Relaxed structures from a DFT study of atomic C adsorbed on Rh(111)

They can include metastable forms and reference structures, such as a clean host or a free molecule. Learned potentials proposed many of the starting structures, and made any amorphous part.

A slab (CRh64), relaxed in rev-vdW-DF2 with the first 32 atoms held:
65
Lattice="10.7803 0 0 -5.3901 9.336 0 0 0 20" pbc="T T F"
Rh 0 1.556 6
Rh 2.695 1.556 6
Rh 5.39 1.556 6
Rh 8.085 1.556 6
Rh -1.347 3.89 6
Rh 1.347 3.89 6
Rh 4.043 3.89 6
Rh 6.738 3.89 6
Rh -2.695 6.224 6
Rh 0 6.224 6
Rh 2.695 6.224 6
Rh 5.39 6.224 6
Rh -4.043 8.558 6
Rh -1.348 8.558 6
Rh 1.348 8.558 6
Rh 4.043 8.558 6
Rh 1.347 0.778 8.2
Rh 4.043 0.778 8.2
Rh 6.738 0.778 8.2
Rh 9.433 0.778 8.2
Rh 0 3.112 8.2
Rh 2.695 3.112 8.2
Rh 5.39 3.112 8.2
Rh 8.085 3.112 8.2
Rh -1.347 5.446 8.2
Rh 1.347 5.446 8.2
Rh 4.043 5.446 8.2
Rh 6.738 5.446 8.2
Rh -2.695 7.78 8.2
Rh 0 7.78 8.2
Rh 2.695 7.78 8.2
Rh 5.39 7.78 8.2
Rh 2.695 0 10.358
Rh 10.772 0.002 10.359
Rh 1.341 2.34 10.359
Rh 4.038 2.337 10.365
Rh 6.733 2.335 10.366
Rh 9.424 2.339 10.363
Rh 0.004 4.676 10.372
Rh 2.686 4.677 10.37
Rh 5.384 4.671 10.365
Rh 8.082 4.671 10.366
Rh -1.344 7.007 10.37
Rh 1.34 7.006 10.36
Rh 4.03 7.005 10.37
Rh 6.733 7.005 10.365
Rh -0.002 9.331 10.37
Rh 2.69 9.328 10.372
Rh -0.009 1.561 12.526
Rh 2.684 1.562 12.528
Rh 5.375 1.576 12.54
Rh 8.083 1.574 12.537
Rh 1.341 3.841 12.527
Rh -1.364 3.883 12.537
Rh 4.043 3.879 12.539
Rh 6.73 3.894 12.531
Rh -2.72 6.227 12.54
Rh 5.4 6.229 12.539
Rh -4.053 8.565 12.528
Rh -1.409 8.594 12.527
Rh 4.082 8.589 12.527
Rh -0.083 6.188 12.605
Rh 2.768 6.182 12.608
Rh 1.338 8.648 12.605
C 1.342 7.005 13.534

A slab (CRh64), relaxed in rev-vdW-DF2 with the first 32 atoms held:
65
Lattice="10.7803 0 0 -5.3901 9.336 0 0 0 20" pbc="T T F"
Rh 0 1.556 6
Rh 2.695 1.556 6
Rh 5.39 1.556 6
Rh 8.085 1.556 6
Rh -1.347 3.89 6
Rh 1.347 3.89 6
Rh 4.043 3.89 6
Rh 6.738 3.89 6
Rh -2.695 6.224 6
Rh 0 6.224 6
Rh 2.695 6.224 6
Rh 5.39 6.224 6
Rh -4.043 8.558 6
Rh -1.348 8.558 6
Rh 1.348 8.558 6
Rh 4.043 8.558 6
Rh 1.347 0.778 8.2
Rh 4.043 0.778 8.2
Rh 6.738 0.778 8.2
Rh 9.433 0.778 8.2
Rh 0 3.112 8.2
Rh 2.695 3.112 8.2
Rh 5.39 3.112 8.2
Rh 8.085 3.112 8.2
Rh -1.347 5.446 8.2
Rh 1.347 5.446 8.2
Rh 4.043 5.446 8.2
Rh 6.738 5.446 8.2
Rh -2.695 7.78 8.2
Rh 0 7.78 8.2
Rh 2.695 7.78 8.2
Rh 5.39 7.78 8.2
Rh 0.001 0.007 10.375
Rh 2.687 0.005 10.373
Rh 5.381 0.006 10.364
Rh 8.085 0.004 10.363
Rh 1.342 2.33 10.375
Rh 4.033 2.333 10.368
Rh 6.733 2.34 10.361
Rh 9.431 2.335 10.366
Rh -0.004 4.667 10.363
Rh 2.69 4.664 10.365
Rh 5.387 4.67 10.359
Rh 8.078 4.669 10.361
Rh -4.046 7.011 10.368
Rh -1.358 7.007 10.364
Rh 1.341 7.006 10.357
Rh 4.043 7.008 10.365
Rh 5.392 1.559 12.533
Rh 8.064 1.56 12.532
Rh -1.361 3.906 12.532
Rh 4.037 3.901 12.528
Rh 6.726 3.897 12.527
Rh 1.336 3.951 12.533
Rh -2.697 6.221 12.533
Rh -0.007 6.227 12.527
Rh 2.691 6.226 12.526
Rh 5.378 6.223 12.528
Rh -1.303 8.532 12.536
Rh 3.984 8.537 12.533
Rh 1.342 8.563 12.527
Rh -0.103 1.615 12.66
Rh 2.774 1.607 12.653
Rh -4.047 8.464 12.653
C 1.335 0.786 13.54
